Relaxed point defects in ZnBeSiO4 (R-3)

Each is one defect in a periodic cell, named by the atoms that it adds and removes. Nearby atoms may have rearranged, and its site needn't be the most stable one. Unless it was free, the lattice is the bulk crystal's, which may come from another functional.

O in place of one Si atom (Be12O49Si11Zn12, charge -3, atomic moments summing to 0.9 μB), loosely relaxed in r2SCAN:
84
Lattice="6.5467 3.7797 -5.8929 -6.5467 3.7797 -5.8929 0 7.5595 5.8929" pbc="T T T"
O -1.905 6.377 -9.399
O 2.04 6.62 -9.335
O -0.348 9.87 -9.311
Be -1.494 5.506 -8.109
Be 2.82 7.246 -8.032
Be -1.248 10.012 -7.979
O -1.917 6.303 -6.771
Be 0.973 5.146 -6.688
Be -2.618 7.825 -6.657
Be 1.991 9.559 -6.738
O -0.406 10.059 -6.653
Zn -4.739 5.965 -6.565
O 2.26 6.355 -6.634
O -0.029 5.258 -5.517
O 1.765 8.719 -5.394
Si -1.786 5.353 -5.333
Si 2.601 7.321 -5.341
O 4.198 7.728 -5.288
O -2.122 8.552 -5.33
Si -1.281 9.935 -5.293
O -1.883 3.673 -5.233
O -3.579 5.382 -5.214
Zn 5.493 6.307 -5.188
O -2.363 11.174 -5.225
Zn -3.836 3.468 -5.123
Zn -1.511 12.93 -5.14
O 0.424 12.791 -5.025
O 4.302 4.746 -4.936
O 2.165 6.589 -3.955
O -1.614 6.15 -3.867
O -0.377 9.999 -3.941
Zn 0.815 5.127 -3.804
Zn 1.561 9.815 -3.831
O 2.24 3.688 -3.652
Zn -2.934 7.562 -3.712
O 4.353 9.893 -3.728
Si 3.834 4.018 -3.561
Si 1.186 12.803 -3.596
O 2.296 11.592 -3.53
O -5.569 5.896 -3.172
O -4.613 8.023 -3.128
Si -0.983 2.164 -2.354
Si -3.901 11.26 -2.384
O -2.099 3.303 -2.307
O 4.465 7.612 -2.331
Si 4.92 9.182 -2.341
O -2.288 11.571 -2.318
O 0.179 12.71 -2.289
O 4.219 4.89 -2.207
Zn 2.57 7.233 -2.193
Zn -1.152 10.017 -2.161
Zn -1.811 5.264 -2.131
O 1.829 9.038 -2.042
O 0.25 5.108 -1.936
O -2.164 8.405 -1.918
O -3.791 4.965 -1.837
Zn -5.24 8.649 -1.185
O 4.426 9.854 -0.953
O -4.345 10.456 -1.043
O -0.15 2.15 -0.947
Zn 3.742 11.71 -0.791
O 1.865 11.325 -0.693
O 2.269 4.051 -0.609
Si 1.109 5.186 -0.57
Si 1.451 9.755 -0.638
O 1.894 6.619 -0.489
O -4.099 7.262 -0.46
Si -2.514 7.698 -0.525
O -0.158 9.718 -0.511
O -1.691 6.319 -0.42
O 2.056 9.022 0.703
O 0.17 5.05 0.794
Be -1.54 5.371 0.793
Be 2.558 7.408 0.759
O -2.17 8.584 0.824
Be -1.058 9.923 0.783
Be 1.574 9.773 2.146
Be 1.039 5.322 2.225
O 2.088 6.743 2.153
Be -2.622 7.761 2.186
O -0.086 9.872 2.175
O -0.035 5.534 3.446
O 1.994 8.959 3.437
O -1.858 8.352 3.454

O in place of one Si atom (Be12O49Si11Zn12, charge -5, atomic moments summing to 0.6 μB), loosely relaxed in r2SCAN:
84
Lattice="6.5467 3.7797 -5.8929 -6.5467 3.7797 -5.8929 0 7.5595 5.8929" pbc="T T T"
O -1.949 6.323 -9.407
O 2.042 6.572 -9.361
O -0.075 9.524 -8.926
Be -1.524 5.448 -8.132
Be 2.835 7.188 -8.071
Be -1.23 9.951 -7.937
Be 1.873 9.642 -7.106
O -1.916 6.245 -6.781
Be 1.006 5.162 -6.734
O 2.227 6.368 -6.678
Be -2.636 7.789 -6.653
Zn -4.785 5.994 -6.486
O -0.615 10.113 -6.523
O -0.022 5.162 -5.565
O 1.689 8.749 -5.563
Si 2.603 7.393 -5.416
O -2.046 3.691 -5.267
Si -1.739 5.339 -5.326
O 4.172 7.688 -5.296
O -2.164 8.453 -5.299
Si -1.442 9.889 -5.196
Zn -4.1 3.752 -5.099
O -2.523 11.135 -5.095
Zn -1.54 12.829 -5.15
O -3.527 5.653 -5.039
O 0.388 12.754 -5.04
O 4.452 4.701 -4.899
Zn 6.393 5.182 -4.901
O 2.076 6.688 -4.011
Zn 1.474 9.781 -3.971
O -0.471 9.986 -3.892
O 2.239 3.767 -3.75
Zn 0.768 5.229 -3.802
O -1.465 6.069 -3.845
Zn -3.044 7.32 -3.738
O 4.347 9.846 -3.71
Si 3.837 3.992 -3.567
O 2.283 11.545 -3.6
Si 1.181 12.762 -3.637
O -4.212 8.613 -3.16
O -5.51 6.562 -2.498
O 2.054 1.578 -2.428
Si -0.985 2.136 -2.352
O -2.118 3.242 -2.39
O 4.481 7.564 -2.362
Si -4.008 11.364 -2.41
O -2.369 11.549 -2.357
Si 4.942 9.131 -2.35
O 0.173 12.687 -2.321
O 4.202 4.84 -2.206
Zn 2.562 7.283 -2.248
Zn -1.786 5.191 -2.085
O 1.756 9.071 -2.096
Zn -1.291 9.97 -2.14
O -3.723 4.916 -1.927
O 0.258 5.08 -1.925
O -1.932 8.222 -1.896
Zn -5.131 8.643 -1.312
O -4.453 10.595 -1.053
O -0.187 2.164 -0.952
O 4.432 9.796 -0.954
O 1.931 11.373 -0.78
Zn 3.827 11.706 -0.751
Si 1.417 9.836 -0.707
O 2.271 4.069 -0.649
Si 1.11 5.198 -0.561
O 1.862 6.66 -0.53
O -4.025 7.272 -0.54
Si -2.429 7.615 -0.514
O -0.186 9.874 -0.518
O -1.656 6.221 -0.362
O 2.027 9.124 0.639
Be 2.419 7.506 0.742
O 0.24 5.055 0.829
Be -1.542 5.21 0.808
O -2.11 8.534 0.825
Be -1.127 9.956 0.778
O 1.759 7.068 2.126
Be 1.554 9.854 2.122
Be 1.072 5.505 2.202
Be -2.613 7.706 2.176
O -0.106 9.896 2.157
O -0.02 5.511 3.426
O -1.842 8.303 3.448

O in place of one Si atom (Be12O49Si11Zn12, charge +1, atomic moments summing to 0.8 μB), loosely relaxed in r2SCAN:
84
Lattice="6.5467 3.7797 -5.8929 -6.5467 3.7797 -5.8929 0 7.5595 5.8929" pbc="T T T"
O -0.085 10.184 -9.432
O -1.864 6.301 -9.321
O 1.933 6.614 -9.297
Be -1.538 5.389 -8.069
Be 2.661 7.19 -8.003
Be -1.061 9.972 -8.015
O 2.223 8.746 -7.671
Be -2.59 7.816 -6.675
Be 1.09 5.117 -6.643
O -2.079 6.142 -6.646
O 2.267 6.387 -6.604
Be 1.498 9.729 -6.61
O -0.185 10.017 -6.648
O 0.119 5.303 -5.4
O -1.978 8.528 -5.403
O 1.843 8.76 -5.361
O -1.994 3.767 -5.308
Si -1.5 5.328 -5.321
Si 2.651 7.342 -5.303
O 4.241 7.739 -5.322
Si -1.161 9.931 -5.303
O -2.291 11.11 -5.283
Zn 5.486 6.269 -5.208
Zn -1.638 12.926 -5.099
Zn -3.867 3.487 -5.021
O 4.41 4.675 -4.919
O -4.89 5.45 -4.861
O 0.304 12.739 -4.9
O -1.965 6 -3.92
O 2.261 6.608 -3.917
O -0.315 9.934 -3.926
O -0.171 2.448 -3.76
O -4.58 7.563 -3.752
Zn 1.071 5.054 -3.738
O -5.127 6.21 -3.684
Zn -2.594 7.8 -3.735
Zn 1.631 9.762 -3.726
O 4.473 9.907 -3.725
O -4.341 10.256 -3.688
O 2.345 3.604 -3.569
Si 3.944 3.965 -3.534
O 2.282 11.579 -3.545
Si 1.134 12.747 -3.51
Si -1.131 2.314 -2.426
O -2.278 3.468 -2.384
O 4.622 7.54 -2.362
Si 5.053 9.13 -2.385
Si -3.917 11.164 -2.352
O -2.324 11.512 -2.329
O 4.421 4.846 -2.207
Zn 2.712 7.247 -2.154
Zn -1.086 10.041 -2.157
O 0.175 12.632 -2.169
Zn -1.693 5.286 -2.115
O 0.285 5.188 -1.976
O -2.303 8.492 -1.977
O 1.911 9.017 -1.973
O -0.282 2.364 -1.049
O 4.619 9.831 -0.995
Zn 1.649 2.309 -0.928
O -4.397 10.538 -0.925
Zn -5.493 8.9 -0.787
Zn 3.84 11.637 -0.8
O 2.31 4.061 -0.655
Si 1.145 5.223 -0.608
O -4.288 7.388 -0.623
Si -2.686 7.739 -0.588
Si 1.477 9.734 -0.589
O 1.946 11.3 -0.601
O -1.894 6.326 -0.502
O 1.987 6.601 -0.49
O -0.149 9.756 -0.504
O 0.169 5.145 0.729
Be -1.555 5.412 0.746
O -2.258 8.619 0.747
O 2.057 8.953 0.75
Be -1.113 9.925 0.742
Be 2.626 7.32 0.767
Be 0.999 5.285 2.123
Be 1.554 9.721 2.133
Be -2.633 7.79 2.165
O 0.133 5.345 3.419
O -1.948 8.472 3.415
O 1.879 8.816 3.393

Zn in place of one O atom (Be12O47Si12Zn13, charge +2), loosely relaxed in r2SCAN:
84
Lattice="6.5467 3.7797 -5.8929 -6.5467 3.7797 -5.8929 0 7.5595 5.8929" pbc="T T T"
O -1.846 6.344 -9.316
O 1.907 6.551 -9.344
O -0.062 9.939 -9.301
Be -1.535 5.43 -8.072
Be 2.554 7.28 -8.086
Be -1.087 9.965 -8.062
Be 1.1 5.118 -6.685
O 2.194 6.464 -6.663
Be 1.499 9.694 -6.688
O -2.052 6.163 -6.637
Be -2.677 7.782 -6.623
O -0.254 9.972 -6.607
O 0.146 5.281 -5.436
O 1.84 8.81 -5.427
O -1.986 3.789 -5.276
Si -1.469 5.328 -5.339
Si 2.589 7.362 -5.334
O 4.187 7.717 -5.263
O -2.121 8.499 -5.266
Si -1.237 9.894 -5.296
O -2.29 11.116 -5.2
Zn -3.886 3.439 -5.088
Zn 5.484 6.273 -5.06
Zn -1.668 12.965 -5.09
O 4.286 4.733 -4.871
O -4.661 5.224 -4.93
O 0.255 12.612 -4.911
O -1.728 6.119 -3.905
O 2.047 6.7 -3.94
O -0.351 9.66 -3.882
Zn 1.058 4.984 -3.752
Zn 1.727 9.741 -3.751
O -0.212 2.465 -3.716
Zn -3.544 7.887 -3.733
O 4.422 9.915 -3.714
O -4.373 10.282 -3.712
Zn -0.803 7.759 -3.611
O 2.268 11.549 -3.583
O 2.308 3.56 -3.52
Si 3.895 3.973 -3.492
Si -4.977 6 -3.527
Si 1.112 12.704 -3.536
Si -1.198 2.356 -2.387
O -2.355 3.517 -2.393
Si 4.982 9.144 -2.357
Si -3.937 11.173 -2.35
O -2.352 11.555 -2.363
O 4.574 7.564 -2.318
O -4.528 5.132 -2.174
Zn 2.688 7.201 -2.178
O 0.151 12.579 -2.192
O 4.301 4.852 -2.143
Zn -1.704 5.265 -2.098
O -2.19 8.372 -2.103
Zn -1.122 10.153 -2.068
O 0.283 5.244 -1.97
O 1.833 8.978 -1.978
O -0.38 2.416 -0.989
O 4.561 9.859 -0.972
O -4.3 10.374 -0.997
Zn 1.549 2.185 -0.791
Zn -5.536 8.862 -0.792
Zn 3.838 11.685 -0.776
O -4.281 7.387 -0.731
O 2.223 3.994 -0.574
Si 1.129 5.214 -0.587
Si -2.679 7.725 -0.641
Si 1.466 9.737 -0.586
O 1.948 11.295 -0.631
O -1.934 6.293 -0.501
O 2.019 6.568 -0.482
O -0.163 9.772 -0.478
Be 2.624 7.353 0.743
O -2.272 8.619 0.694
O 0.14 5.199 0.759
Be -1.642 5.389 0.765
O 2.028 8.948 0.762
Be -1.125 9.943 0.774
Be 0.802 5.661 2.11
Be -2.656 7.811 2.145
Be 1.499 9.703 2.179
O 0.073 5.412 3.423
O -2.005 8.511 3.411
O 1.794 8.78 3.445

Zn in place of one O atom (Be12O47Si12Zn13, charge +4), loosely relaxed in r2SCAN:
84
Lattice="6.5467 3.7797 -5.8929 -6.5467 3.7797 -5.8929 0 7.5595 5.8929" pbc="T T T"
O -0.142 9.862 -9.271
O -1.903 6.271 -9.215
O 2.124 6.568 -9.192
Be -1.559 5.381 -7.969
Be 3.1 6.541 -7.975
Be -1.124 10.042 -7.986
Be 1.029 5.162 -6.602
O -2.119 6.144 -6.566
O 2.367 6.342 -6.56
Be -2.559 7.838 -6.595
O -0.2 10.137 -6.564
Be 1.346 9.899 -6.267
O 1.797 8.747 -5.391
O 0.114 5.431 -5.338
Si 2.653 7.368 -5.283
O -1.921 8.548 -5.341
O -1.89 3.76 -5.216
Si -1.503 5.356 -5.238
O 4.235 7.816 -5.237
Si -1.192 9.982 -5.229
O -2.325 11.147 -5.243
Zn 5.333 6.31 -5.105
Zn -3.73 3.398 -4.997
O -4.77 5.204 -4.968
Zn -1.722 12.917 -4.992
O 4.575 4.534 -4.885
O 0.326 13.142 -4.925
Si -5.226 6.278 -3.909
O 2.303 6.635 -3.886
O -0.322 10.057 -3.87
O -2.032 6.012 -3.844
Zn 1.098 5.105 -3.708
Zn -2.564 7.873 -3.671
O -4.334 10.317 -3.658
O 2.147 11.567 -3.656
O 2.362 3.649 -3.576
O -4.519 7.623 -3.566
Zn 1.587 9.701 -3.642
O 4.513 10.02 -3.64
Si 3.964 3.953 -3.453
Si 1.117 12.834 -3.491
Si -1.058 2.246 -2.32
Si 5.114 9.218 -2.33
Si -3.928 11.193 -2.327
O 4.61 7.673 -2.217
O -2.342 11.49 -2.176
O 0.165 12.707 -2.152
O -2.063 3.514 -2.117
O 4.37 4.881 -2.14
Zn -1.553 5.37 -2.088
Zn 2.716 7.246 -2.106
Zn -1.071 10.055 -2.08
O 0.356 5.058 -1.913
O -2.334 8.551 -1.904
O 2.017 9.066 -1.911
O -0.252 1.877 -0.907
Zn 1.887 2.284 -0.91
O 4.928 10.085 -0.908
O -4.606 10.628 -0.898
Zn -5.432 8.769 -0.795
Zn 3.668 11.651 -0.691
O -4.242 7.302 -0.624
O 1.833 11.314 -0.557
O 2.341 4.046 -0.497
Si 1.176 5.204 -0.53
O -1.821 6.357 -0.453
Si -2.638 7.747 -0.54
Si 1.46 9.72 -0.54
O 1.957 6.615 -0.449
O -0.152 9.645 -0.448
O 0.2 5.067 0.811
Be -1.505 5.465 0.822
Be 2.589 7.35 0.806
O -2.323 8.652 0.804
O 2.112 8.988 0.783
Be -1.082 9.889 0.812
Be 1.122 5.291 2.191
Be -2.755 7.83 2.192
Be 1.6 9.753 2.151
O -0.154 9.882 2.225
O 0.187 5.34 3.449
O 1.924 8.863 3.4
O -2.297 8.698 3.494
Zn 0.007 7.481 5.654

Zn in place of one O atom (Be12O47Si12Zn13, charge -2), loosely relaxed in r2SCAN:
84
Lattice="6.5467 3.7797 -5.8929 -6.5467 3.7797 -5.8929 0 7.5595 5.8929" pbc="T T T"
O 2.04 6.607 -9.419
O -1.836 6.426 -9.337
O -0.23 9.867 -9.2
Be -1.468 5.465 -8.099
Be 2.623 7.382 -8.149
Be -1.17 9.966 -7.984
Be 1.159 5.176 -6.675
O -1.965 6.176 -6.665
O 2.219 6.539 -6.687
Be 1.545 9.74 -6.711
Be -2.648 7.779 -6.597
O -0.205 10.024 -6.613
Zn -4.898 5.798 -6.055
Zn -6.406 3.87 -5.814
O 1.917 8.844 -5.453
Zn -3.97 3.676 -5.359
O 0.164 5.27 -5.424
O -2.019 8.557 -5.355
O -1.977 3.78 -5.288
Si -1.461 5.328 -5.337
Si 2.641 7.388 -5.329
Si -1.165 9.943 -5.276
O -2.266 11.151 -5.267
O 4.247 7.685 -5.23
Zn 5.496 6.132 -5.106
Zn -1.601 12.974 -5.092
O 0.34 12.621 -4.899
O 3.945 4.93 -4.731
O -1.894 6.076 -3.965
O 2.057 6.761 -3.945
O -0.313 9.923 -3.901
Zn 1.098 5.05 -3.751
Zn 1.64 9.765 -3.769
O -4.306 10.301 -3.787
O -0.2 2.47 -3.73
Zn -2.734 7.849 -3.707
O 4.476 9.914 -3.704
Si -5.162 6.109 -3.586
O 2.343 11.566 -3.547
Si 1.229 12.762 -3.541
O 2.243 3.527 -3.432
Si 3.802 4.001 -3.427
O -4.62 7.678 -3.397
Si -1.127 2.43 -2.359
Si 5 9.112 -2.359
Si -3.829 11.149 -2.433
O -2.236 11.602 -2.442
O -2.281 3.601 -2.347
O -4.53 5.223 -2.262
O 4.521 7.555 -2.304
Zn -1.584 5.4 -2.165
Zn 2.606 7.262 -2.165
O 0.252 12.705 -2.204
O 4.25 4.847 -2.081
Zn -1.118 10.04 -2.124
O 0.36 5.225 -1.957
O -2.008 8.296 -1.964
O 1.841 9.052 -1.969
O -3.903 10.081 -1.222
O -0.218 2.601 -1.037
O 4.451 9.774 -0.995
Zn -5.395 8.915 -0.807
Zn 4.032 11.671 -0.651
Si 1.179 5.125 -0.555
O -4.202 7.38 -0.617
Si -2.597 7.699 -0.569
Si 1.504 9.81 -0.572
O 2.038 11.355 -0.626
O 2.276 3.908 -0.532
O -1.898 6.231 -0.456
O 2.04 6.518 -0.492
O -0.123 9.879 -0.476
Be 2.632 7.325 0.736
O 0.194 5.11 0.781
Be -1.531 5.338 0.785
O -2.156 8.574 0.765
O 2.037 8.974 0.755
Be -1.109 9.959 0.771
Be 1.083 5.254 2.207
Be -2.571 7.813 2.203
Be 1.486 9.652 2.266
O 0.079 5.4 3.472
O -1.945 8.573 3.469
O 1.827 8.705 3.466

Zn in place of one O atom (Be12O47Si12Zn13, charge -4), loosely relaxed in r2SCAN:
84
Lattice="6.5467 3.7797 -5.8929 -6.5467 3.7797 -5.8929 0 7.5595 5.8929" pbc="T T T"
O -1.811 6.422 -9.331
O 1.943 6.588 -9.311
O -0.055 9.686 -9.301
Be -1.432 5.469 -8.098
Be 2.562 7.382 -8.051
Be -1.046 9.885 -8.08
O 2.032 8.99 -7.895
Be 1.2 5.156 -6.597
O -1.933 6.196 -6.638
O 2.213 6.567 -6.603
Be -2.655 7.788 -6.598
Be 1.543 9.815 -6.592
O -0.196 9.98 -6.62
Zn -6.477 3.853 -5.901
O 0.191 5.232 -5.37
O -2.093 8.623 -5.383
O 1.997 8.915 -5.352
O -2.082 3.862 -5.27
Si -1.434 5.352 -5.307
Si 2.696 7.434 -5.276
O 4.312 7.671 -5.259
Si -1.175 9.982 -5.293
O -2.196 11.255 -5.277
Zn -1.274 13.174 -5.25
Zn 5.524 5.968 -5.223
Zn -4.17 4.141 -5.006
O 0.376 12.22 -4.661
O 3.836 4.983 -4.638
O -1.741 6.152 -3.933
O 2.077 6.844 -3.895
O -0.366 9.749 -3.904
O -0.24 2.519 -3.822
O -4.218 10.26 -3.796
Zn 1.189 5.104 -3.723
Zn -2.694 7.861 -3.718
Zn 1.585 9.814 -3.708
Si -4.934 5.889 -3.49
O -4.584 7.537 -3.526
O 2.229 3.491 -3.386
Si 3.801 3.974 -3.408
O 2.446 11.534 -3.387
Si 1.264 12.676 -3.418
Si -1.186 2.525 -2.463
O -2.202 11.632 -2.466
O -2.38 3.648 -2.444
O 4.639 7.476 -2.442
Si 5.068 9.062 -2.435
Si -3.774 11.13 -2.445
O 4.289 4.816 -2.07
Zn -1.541 5.384 -2.143
Zn 2.721 7.321 -2.131
Zn -1.134 10.037 -2.143
O 0.278 12.665 -2.08
O 0.42 5.431 -1.966
O -2.024 8.302 -1.96
O 1.728 9.006 -1.946
O -0.258 2.978 -1.254
O 4.285 9.669 -1.178
O -3.818 10.158 -1.198
Zn 1.373 2 -0.704
O 2.257 3.879 -0.582
Si 1.225 5.156 -0.579
O -4.261 7.489 -0.603
Si -2.655 7.735 -0.573
Zn -5.436 9.268 -0.592
Si 1.481 9.827 -0.57
O 2.087 11.343 -0.582
Zn 4.187 11.603 -0.612
O -1.939 6.257 -0.473
O 2.164 6.501 -0.481
O -0.154 9.971 -0.492
Be -1.491 5.348 0.741
Be 2.722 7.343 0.738
O 1.969 8.953 0.744
Be -1.19 10.021 0.719
O 0.245 5.149 0.751
O -2.155 8.585 0.757
O -1.97 6.129 2.119
Be 1.135 5.159 2.2
Be -2.502 7.793 2.215
Be 1.457 9.652 2.187
O 0.145 5.342 3.438
O -1.87 8.608 3.437
O 1.822 8.67 3.375

Zn in place of one O atom (Be12O47Si12Zn13, charge +3, atomic moments summing to 0.6 μB), loosely relaxed in r2SCAN:
84
Lattice="6.5467 3.7797 -5.8929 -6.5467 3.7797 -5.8929 0 7.5595 5.8929" pbc="T T T"
O -1.843 6.327 -9.329
O 1.922 6.598 -9.33
O -0.079 9.925 -9.318
Be -1.537 5.391 -8.085
Be 2.613 7.262 -8.062
Be -1.138 9.964 -8.056
Be 1.083 5.131 -6.683
O -2.096 6.151 -6.663
Be -2.711 7.785 -6.675
O 2.216 6.465 -6.648
Be 1.422 9.721 -6.648
O -0.282 9.963 -6.623
O 0.131 5.402 -5.415
O -2.135 8.485 -5.366
O 1.762 8.793 -5.402
Si -1.503 5.373 -5.347
Si 2.574 7.378 -5.331
Si -1.255 9.857 -5.298
O -1.96 3.83 -5.224
O 4.149 7.733 -5.195
O -2.291 11.091 -5.171
Zn -3.834 3.386 -5.09
Zn 5.449 6.288 -5.089
Zn -1.666 12.93 -5.097
O 4.258 4.751 -4.882
O -4.548 5.265 -4.907
O 0.261 12.652 -4.888
Zn -0.061 7.521 -4.088
O -1.687 6.268 -3.932
O 1.864 6.771 -3.935
O -0.35 9.533 -3.922
Zn 1.009 4.839 -3.759
Zn -3.116 7.802 -3.766
O -0.198 2.496 -3.71
Zn 1.724 9.818 -3.736
O 4.408 9.942 -3.698
O -4.39 10.285 -3.703
O 2.323 3.53 -3.524
Si 3.904 3.954 -3.514
Si -5.051 5.83 -3.497
O 2.268 11.601 -3.533
Si 1.106 12.753 -3.512
Si -1.179 2.392 -2.371
O -2.317 3.58 -2.36
Si 4.969 9.141 -2.358
O 4.539 7.559 -2.339
Si -3.918 11.153 -2.343
O -2.321 11.495 -2.344
O 4.28 4.854 -2.174
O 0.155 12.633 -2.169
O -4.536 5.13 -2.126
Zn -1.664 5.36 -2.115
Zn 2.656 7.23 -2.146
Zn -1.163 9.971 -2.133
O 0.3 5.249 -1.982
O -2.379 8.401 -2.045
O 1.823 9.005 -1.985
O -0.353 2.437 -0.975
O 4.553 9.848 -0.969
O -4.338 10.406 -0.972
Zn 1.57 2.158 -0.807
Zn -5.564 8.894 -0.782
Zn 3.818 11.666 -0.786
O -4.364 7.373 -0.656
Si 1.119 5.21 -0.576
Si -2.763 7.734 -0.597
Si 1.436 9.739 -0.584
O 1.912 11.306 -0.585
O 2.195 3.973 -0.543
O -1.986 6.308 -0.482
O 2.013 6.559 -0.474
O -0.194 9.761 -0.491
O -2.318 8.651 0.718
O 0.122 5.208 0.765
Be -1.657 5.42 0.782
Be 2.616 7.339 0.759
O 2.014 8.938 0.751
Be -1.125 9.956 0.771
Be 0.782 5.714 2.109
Be -2.657 7.849 2.173
Be 1.524 9.667 2.172
O 0.063 5.383 3.414
O -2.004 8.557 3.431
O 1.832 8.774 3.44

Zn in place of one O atom (Be12O47Si12Zn13, charge +1, atomic moments summing to 0.6 μB), loosely relaxed in r2SCAN:
84
Lattice="6.5467 3.7797 -5.8929 -6.5467 3.7797 -5.8929 0 7.5595 5.8929" pbc="T T T"
O -1.882 6.318 -9.321
O 1.949 6.537 -9.338
O -0.071 9.961 -9.287
Be -1.549 5.414 -8.074
Be 2.569 7.283 -8.084
O 1.99 8.894 -8.052
Be -1.099 9.973 -8.054
Be 1.081 5.154 -6.669
O -2.071 6.16 -6.651
O 2.216 6.465 -6.664
Be 1.462 9.66 -6.663
Be -2.664 7.79 -6.635
O -0.271 9.959 -6.603
O 0.118 5.324 -5.413
O 1.839 8.766 -5.399
O -1.995 3.795 -5.285
Si -1.503 5.348 -5.332
Si 2.646 7.349 -5.336
O 4.235 7.738 -5.304
O -2.14 8.508 -5.288
Si -1.271 9.894 -5.289
O -2.336 11.126 -5.253
Zn -3.898 3.439 -5.1
Zn 5.492 6.264 -5.056
Zn -1.666 12.944 -5.1
O 4.336 4.694 -4.887
O -4.723 5.195 -4.928
O 0.266 12.68 -4.909
O 2.264 6.593 -3.953
O -1.86 6.138 -3.929
O -0.392 9.824 -3.901
Zn -3.359 7.727 -3.772
O -0.227 2.461 -3.724
Zn 1.066 5.043 -3.745
Zn 1.616 9.738 -3.75
O 4.456 9.927 -3.72
O 2.246 11.533 -3.582
O 2.3 3.586 -3.547
Si 3.893 3.967 -3.506
Si -4.988 5.995 -3.518
Si 1.113 12.713 -3.528
Zn -0.479 7.633 -3.414
Si -1.203 2.362 -2.387
O -2.341 3.541 -2.381
Si 5.001 9.144 -2.366
Si -3.951 11.189 -2.36
O -2.36 11.541 -2.35
O 4.567 7.574 -2.31
O 4.309 4.842 -2.159
Zn 2.662 7.253 -2.178
O 0.152 12.622 -2.182
Zn -1.691 5.307 -2.126
O -2.288 8.385 -2.079
Zn -1.179 10.067 -2.108
O 0.276 5.138 -1.958
O 1.912 9.055 -1.959
O -0.385 2.381 -0.99
O 4.611 9.879 -0.982
O -4.343 10.398 -1.007
Zn 1.548 2.182 -0.784
Zn -5.533 8.85 -0.792
Zn 3.831 11.676 -0.783
O -4.312 7.35 -0.676
O 2.235 3.984 -0.583
Si 1.134 5.193 -0.588
Si -2.715 7.723 -0.629
Si 1.455 9.772 -0.581
O 1.93 11.333 -0.602
O -1.925 6.309 -0.503
O 1.972 6.579 -0.505
O -0.176 9.78 -0.5
Be 2.588 7.364 0.733
O -2.295 8.622 0.701
O 0.158 5.174 0.763
Be -1.607 5.405 0.757
O 2.008 8.972 0.76
Be -1.138 9.948 0.76
Be 0.853 5.613 2.112
Be -2.675 7.804 2.15
O 2.139 6.559 2.166
Be 1.492 9.727 2.178
O 0.094 5.368 3.413
O -2.036 8.53 3.406
O 1.81 8.816 3.443

Zn in place of one O atom (Be12O47Si12Zn13, charge -1, atomic moments summing to 0.6 μB), loosely relaxed in r2SCAN:
84
Lattice="6.5467 3.7797 -5.8929 -6.5467 3.7797 -5.8929 0 7.5595 5.8929" pbc="T T T"
O -1.83 6.365 -9.353
O 1.991 6.631 -9.369
O -0.052 9.692 -9.344
Be -1.477 5.443 -8.094
Be -1.049 9.892 -8.086
Be 2.602 7.34 -8.05
O 2.051 8.954 -7.927
Be 1.138 5.145 -6.659
O -1.967 6.192 -6.66
O 2.217 6.507 -6.634
Be -2.63 7.786 -6.645
Be 1.531 9.736 -6.597
O -0.196 10.023 -6.647
O 0.161 5.255 -5.413
O -2.045 8.588 -5.406
Si -1.454 5.376 -5.314
Si 2.629 7.388 -5.292
O 4.225 7.76 -5.275
O 1.865 8.824 -5.343
Si -1.178 9.963 -5.315
O -2.271 11.181 -5.282
O -2.062 3.863 -5.236
Zn -1.533 12.999 -5.157
Zn 5.477 6.306 -5.053
Zn -4.064 4.096 -5.024
O 0.371 12.568 -4.877
O 4.17 4.828 -4.843
O -1.796 6.156 -3.93
O 2.182 6.669 -3.909
O -0.344 9.919 -3.926
O -0.223 2.522 -3.705
Zn 1.084 5.055 -3.734
Zn -2.693 7.896 -3.726
Zn 1.604 9.785 -3.697
O 4.535 9.928 -3.731
O -4.281 10.254 -3.71
O 2.292 3.555 -3.53
Si 3.87 3.974 -3.498
Si -4.934 5.91 -3.476
O -4.579 7.536 -3.517
O 2.355 11.565 -3.493
Si 1.228 12.755 -3.516
Si -1.177 2.44 -2.361
O 4.624 7.487 -2.446
Si 5.048 9.069 -2.416
Si -3.858 11.157 -2.374
O -2.274 11.587 -2.379
O -2.317 3.606 -2.33
O 4.309 4.831 -2.156
Zn -1.599 5.397 -2.155
O 0.241 12.674 -2.185
Zn 2.707 7.256 -2.132
Zn -1.09 10.073 -2.143
O 0.347 5.19 -1.948
O -2.171 8.451 -1.945
O 1.765 8.976 -1.945
O 4.392 9.688 -1.079
O -0.331 2.561 -0.984
O -4.139 10.361 -0.999
Zn -5.388 8.906 -0.773
Zn 1.59 2.045 -0.667
Zn 3.93 11.585 -0.74
O 2.274 3.898 -0.595
Si 1.186 5.127 -0.564
O -4.208 7.383 -0.572
Si -2.615 7.751 -0.551
Si 1.441 9.767 -0.564
O 1.996 11.308 -0.619
O -1.843 6.318 -0.481
O 2.059 6.503 -0.472
O -0.18 9.911 -0.453
O 0.211 5.072 0.778
Be -1.518 5.403 0.757
Be 2.639 7.313 0.772
O -2.181 8.611 0.789
O 1.976 8.938 0.762
Be -1.189 10.021 0.781
Be 1.115 5.151 2.204
Be -2.567 7.813 2.203
Be 1.487 9.691 2.191
O 1.828 8.754 3.412
O 0.131 5.325 3.466
O -1.948 8.564 3.475
Zn 0.063 7.604 5.813
